Relaxed crystal structures

Ra3Al2Sn2 (Immm), relaxed in r2SCAN:
{"group": "Immm", "cell": {"a": 4.675, "b": 5.467, "c": 21.124}, "sites": [["Ra", "2a", 0, 0, 0], ["Ra", "4j", 0.5, 0, 0.1823], ["Al", "4i", 0, 0, 0.4393], ["Sn", "4j", 0.5, 0, 0.3665]]}

Li2AlSn4 (P4/mbm), relaxed in r2SCAN:
{"group": "P4/mbm", "cell": {"a": 10.039, "c": 3.068}, "sites": [["Li", "4h", 0.1778, 0.6778, 0.5], ["Al", "2d", 0, 0.5, 0], ["Sn", "8i", 0.0589, 0.2155, 0]]}

RaAl4 (I4/mmm), relaxed in r2SCAN:
{"group": "I4/mmm", "cell": {"a": 4.644, "c": 11.445}, "sites": [["Ra", "2a", 0, 0, 0], ["Al", "4d", 0, 0.5, 0.25], ["Al", "4e", 0, 0, 0.3785]]}

RaAl6Ge2 (I4/mmm), relaxed in r2SCAN:
{"group": "I4/mmm", "cell": {"a": 4.019, "c": 23.232}, "sites": [["Ra", "2a", 0, 0, 0], ["Ge", "4e", 0, 0, 0.4096], ["Al", "8g", 0, 0.5, 0.161], ["Al", "4e", 0, 0, 0.245]]}

Li2Al5Sn (P4/mmm), relaxed in r2SCAN:
{"group": "P4/mmm", "cell": {"a": 2.894, "c": 16.565}, "sites": [["Sn", "1a", 0, 0, 0], ["Li", "2h", 0.5, 0.5, 0.1356], ["Al", "2g", 0, 0, 0.2631], ["Al", "2h", 0.5, 0.5, 0.3812], ["Al", "1b", 0, 0, 0.5]]}

Li5Al4Sn (P4/mmm), relaxed in r2SCAN:
{"group": "P4/mmm", "cell": {"a": 3.153, "c": 16.51}, "sites": [["Sn", "1a", 0, 0, 0], ["Li", "2h", 0.5, 0.5, 0.118], ["Al", "2g", 0, 0, 0.2232], ["Li", "2h", 0.5, 0.5, 0.3143], ["Al", "2g", 0, 0, 0.4061], ["Li", "1d", 0.5, 0.5, 0.5]]}

Cu6AlSn (Pmm2), relaxed in r2SCAN:
{"group": "Pmm2", "cell": {"a": 5.355, "b": 4.232, "c": 4.61}, "sites": [["Sn", "1a", 0, 0, 0], ["Cu", "1c", 0.5, 0, 0.001], ["Cu", "2e", 0.2637, 0, 0.501], ["Al", "1d", 0.5, 0.5, 0.3307], ["Cu", "1b", 0, 0.5, 0.3608], ["Cu", "2f", 0.2643, 0.5, 0.8234]]}

Cu7Al2Sn (Amm2), relaxed in r2SCAN:
{"group": "Amm2", "cell": {"a": 4.183, "b": 13.342, "c": 4.681}, "sites": [["Sn", "2a", 0, 0, 0], ["Cu", "4d", 0, 0.2076, -0.0054], ["Cu", "4d", 0, 0.1032, 0.5006], ["Cu", "2b", 0.5, 0, 0.3681], ["Cu", "4e", 0.5, 0.1108, 0.8181], ["Al", "4e", 0.5, 0.1934, 0.3201]]}

Cu3AlSn (P-6m2), relaxed in PBEsol:
{"group": "P-6m2", "cell": {"a": 4.125, "c": 5.065}, "sites": [["Cu", "1a", 0, 0, 0], ["Cu", "2h", "1/3", "2/3", 0.2424], ["Al", "1e", "2/3", "1/3", 0], ["Sn", "1b", 0, 0, 0.5]]}

RaCu6Sn2 (P4/mmm), relaxed in r2SCAN:
{"group": "P4/mmm", "cell": {"a": 4.272, "c": 9.765}, "sites": [["Ra", "1a", 0, 0, 0], ["Sn", "2h", 0.5, 0.5, 0.2169], ["Cu", "4i", 0, 0.5, 0.3682], ["Cu", "1b", 0, 0, 0.5], ["Cu", "1d", 0.5, 0.5, 0.5]]}

Ni5Al4Sn (P4/mmm), relaxed in PBEsol:
{"group": "P4/mmm", "cell": {"a": 2.919, "c": 14.634}, "sites": [["Sn", "1a", 0, 0, 0], ["Ni", "2h", 0.5, 0.5, 0.1201], ["Al", "2g", 0, 0, 0.2136], ["Ni", "2h", 0.5, 0.5, 0.3081], ["Al", "2g", 0, 0, 0.4045], ["Ni", "1d", 0.5, 0.5, 0.5]]}

RaGaAl (P-6m2), relaxed in PBEsol:
{"group": "P-6m2", "cell": {"a": 4.476, "c": 5.249}, "sites": [["Ra", "1a", 0, 0, 0], ["Al", "1d", "1/3", "2/3", 0.5], ["Ga", "1f", "2/3", "1/3", 0.5]]}

RaSn5 (P6/mmm), relaxed in r2SCAN:
{"group": "P6/mmm", "cell": {"a": 5.408, "c": 7.49}, "sites": [["Ra", "1a", 0, 0, 0], ["Sn", "1b", 0, 0, 0.5], ["Sn", "4h", "1/3", "2/3", 0.3043]]}

Li2Al3Sn (P4/mmm), relaxed in r2SCAN:
{"group": "P4/mmm", "cell": {"a": 2.922, "c": 12.575}, "sites": [["Sn", "1a", 0, 0, 0], ["Li", "2h", 0.5, 0.5, 0.1764], ["Al", "2g", 0, 0, 0.345], ["Al", "1d", 0.5, 0.5, 0.5]]}
